Relaxed crystal structures

PaBO4 (I41/a), relaxed in r2SCAN:
{"group": "I4_1/a", "origin": 2, "cell": {"a": 4.619, "c": 11.225}, "sites": [["Pa", "4a", 0, 0.25, 0.125], ["B", "4b", 0, 0.25, 0.625], ["O", "16f", 0.1333, -0.0085, 0.3057]]}

AlPO4 (I41/a), relaxed in r2SCAN:
{"group": "I4_1/a", "origin": 2, "cell": {"a": 4.06, "c": 16.133}, "sites": [["Al", "4a", 0, 0.25, 0.125], ["P", "4b", 0, 0.25, 0.625], ["O", "16f", 0.2228, -0.0217, 0.323]]}

InPO4 (I41/a), relaxed in r2SCAN:
{"group": "I4_1/a", "origin": 2, "cell": {"a": 4.633, "c": 11.347}, "sites": [["In", "4a", 0, 0.25, 0.125], ["P", "4b", 0, 0.25, 0.625], ["O", "16f", 0.1446, -0.0049, 0.3032]]}
